Relaxed structures: P21/c MoO2(100) on Pnma Co2Si(001)

2 cells of MoO2(100) on 3 of Co2Si(001), with [010] along [100]; the film is strained by −1.4% and −2.6% in the plane and +1.6% along its normal. The learned potential PET-MAD placed the film on the substrate, for up to three pairs of terminations. DFT then relaxed up to 6 Å on each side of the interface, with the rest of the substrate held and the rest of the film rigid, and the same atoms of each slab alone.

The interface (48 Co, 24 Mo, 48 O and 24 Si atoms), relaxed in r2SCAN+rVV10:
144
Lattice="0 4.7977 0 -10.9778 0 0 0 0 40.96" pbc="T T F"
Co -10.064 1.403 6.609
Co -6.404 1.403 6.609
Co -2.745 1.403 6.609
Si -10.066 3.732 6.762
Si -6.407 3.732 6.762
Si -2.747 3.732 6.762
Co -8.235 0.183 7.525
Co -4.576 0.183 7.525
Co -0.917 0.183 7.525
Co -8.236 2.614 7.879
Co -4.577 2.614 7.879
Co -0.918 2.614 7.879
Si -10.064 1.503 8.793
Si -6.405 1.503 8.793
Si -2.746 1.503 8.793
Co -10.064 3.973 9.056
Co -6.405 3.973 9.056
Co -2.745 3.973 9.056
Co -8.235 0.811 9.896
Co -4.576 0.811 9.896
Co -0.917 0.811 9.896
Si -8.233 3.324 10.178
Si -4.574 3.324 10.178
Si -0.915 3.324 10.178
Co -10.063 2.221 10.995
Co -6.404 2.221 10.995
Co -2.744 2.221 10.995
Co -10.063 4.617 11.427
Co -6.404 4.617 11.427
Co -2.745 4.617 11.427
Si -8.233 0.953 12.194
Si -4.574 0.953 12.194
Si -0.915 0.953 12.194
Co -8.233 3.225 12.479
Co -4.574 3.225 12.479
Co -0.915 3.225 12.479
Co -10.063 1.573 13.385
Co -6.404 1.573 13.385
Co -2.744 1.573 13.385
Si -10.063 3.844 13.671
Si -6.404 3.844 13.671
Si -2.744 3.844 13.671
Co -4.579 0.207 14.449
Co -0.912 0.207 14.443
Co -8.23 0.206 14.458
Co -8.226 2.604 14.898
Co -4.583 2.608 14.893
Co -0.908 2.608 14.897
Si -10.057 1.474 15.699
Si -6.404 1.477 15.708
Si -2.744 1.481 15.691
Co -2.743 3.989 15.943
Co -10.061 3.99 15.962
Co -6.401 3.992 15.99
Co -4.566 0.832 16.836
Co -0.918 0.811 16.824
Co -8.23 0.836 16.869
Si -8.229 3.324 17.144
Si -4.57 3.325 17.154
Si -0.917 3.326 17.18
Co -2.725 2.139 18.017
Co -10.089 2.161 18.002
Co -6.387 2.203 18.033
Co -10.066 4.573 18.326
Co -2.743 4.556 18.27
Co -6.402 4.647 18.439
Si -0.914 0.927 19.105
Si -8.277 0.996 19.138
Si -4.528 0.974 19.096
Co -8.283 3.263 19.398
Co -4.477 3.288 19.434
Co -0.954 3.212 19.489
O -2.347 3.405 20.93
O -10.742 3.009 21.029
O -5.204 3.052 21.125
O -7.929 3.607 21.153
Mo -9.06 2.155 21.639
Mo -0.811 4.459 21.715
Mo -3.545 2.166 21.777
Mo -6.283 4.476 21.752
O -10.177 0.675 22.259
O -4.692 0.711 22.313
O -1.98 1.073 22.311
O -7.446 1.164 22.281
O -9.546 3.057 23.41
O -4.009 3.098 23.416
O -1.282 3.543 23.415
O -6.787 3.551 23.428
Mo -7.933 2.084 23.942
Mo -10.64 4.535 23.939
Mo -2.408 2.068 23.973
Mo -5.181 4.564 23.974
O -8.962 0.603 24.738
O -3.489 0.61 24.75
O -6.242 1.225 24.738
O -0.731 1.211 24.748
O -7.905 3.013 25.792
O -2.414 3.019 25.803
O -10.645 3.608 25.801
O -5.16 3.609 25.8
Mo -6.223 2.159 26.578
Mo -0.734 2.159 26.578
Mo -8.964 4.469 26.579
Mo -3.475 4.469 26.579
O -7.421 0.75 27.157
O -1.932 0.75 27.157
O -10.176 1.074 27.153
O -4.687 1.074 27.153
O -6.664 3.147 28.239
O -1.175 3.147 28.239
O -9.415 3.47 28.235
O -3.926 3.47 28.235
Mo -10.617 2.067 28.813
Mo -5.128 2.067 28.813
Mo -7.875 4.553 28.816
Mo -2.386 4.553 28.816
O -6.194 0.626 29.632
O -0.705 0.626 29.632
O -8.939 1.196 29.635
O -3.45 1.196 29.635
O -10.585 3.028 30.65
O -5.096 3.028 30.65
O -7.84 3.591 30.648
O -2.352 3.591 30.648
Mo -8.922 2.184 31.44
Mo -3.433 2.184 31.44
Mo -6.178 4.432 31.438
Mo -0.689 4.432 31.438
O -10.107 0.738 32.006
O -4.618 0.738 32.006
O -7.362 1.081 32.003
O -1.873 1.081 32.003
O -9.317 3.157 33.17
O -3.828 3.157 33.17
O -6.574 3.461 33.164
O -1.085 3.461 33.164
Mo -7.793 1.957 33.64
Mo -2.305 1.957 33.64
Mo -10.538 4.656 33.641
Mo -5.049 4.656 33.641
O -8.965 0.763 34.422
O -3.476 0.763 34.422
O -6.218 1.061 34.42
O -0.729 1.061 34.42

The strained slab of P21/c MoO2(100) alone (24 Mo and 48 O atoms), relaxed in r2SCAN+rVV10:
72
Lattice="0 4.7977 0 -10.9778 0 0 0 0 26.88" pbc="T T F"
O -10.585 3.183 6.742
O -5.096 3.183 6.742
O -7.841 3.569 6.742
O -2.352 3.57 6.742
Mo -8.958 2.323 7.52
Mo -3.469 2.323 7.52
Mo -6.213 4.428 7.521
Mo -0.724 4.428 7.521
O -10.162 0.799 7.981
O -4.673 0.799 7.981
O -7.418 1.154 7.98
O -1.929 1.154 7.981
O -9.423 3.186 9.146
O -3.934 3.187 9.146
O -6.678 3.564 9.147
O -1.189 3.564 9.147
Mo -7.847 2.104 9.705
Mo -2.358 2.104 9.705
Mo -10.591 4.647 9.706
Mo -5.103 4.647 9.706
O -8.923 0.677 10.481
O -3.434 0.677 10.481
O -6.179 1.277 10.48
O -0.691 1.277 10.48
O -7.842 3.077 11.525
O -2.353 3.077 11.525
O -10.584 3.67 11.524
O -5.095 3.67 11.524
Mo -6.164 2.22 12.322
Mo -0.675 2.22 12.322
Mo -8.904 4.53 12.323
Mo -3.415 4.53 12.323
O -7.361 0.812 12.901
O -1.872 0.812 12.901
O -10.116 1.135 12.897
O -4.627 1.135 12.897
O -6.604 3.208 13.983
O -1.115 3.208 13.983
O -9.355 3.532 13.979
O -3.866 3.532 13.979
Mo -10.557 2.128 14.557
Mo -5.069 2.128 14.557
Mo -7.815 4.614 14.56
Mo -2.326 4.614 14.56
O -6.134 0.687 15.376
O -0.645 0.687 15.376
O -8.879 1.257 15.379
O -3.39 1.257 15.379
O -10.525 3.089 16.394
O -5.036 3.089 16.394
O -7.781 3.652 16.392
O -2.292 3.652 16.392
Mo -8.863 2.245 17.184
Mo -3.374 2.245 17.184
Mo -6.118 4.493 17.182
Mo -0.63 4.493 17.182
O -7.302 1.143 17.747
O -1.813 1.143 17.747
O -10.047 0.799 17.75
O -4.558 0.799 17.75
O -9.258 3.218 18.914
O -3.769 3.218 18.914
O -6.514 3.522 18.908
O -1.025 3.522 18.908
Mo -7.734 2.018 19.384
Mo -2.245 2.018 19.384
Mo -10.478 4.717 19.385
Mo -4.989 4.717 19.385
O -8.906 0.825 20.166
O -3.417 0.825 20.166
O -6.159 1.122 20.164
O -0.67 1.122 20.164
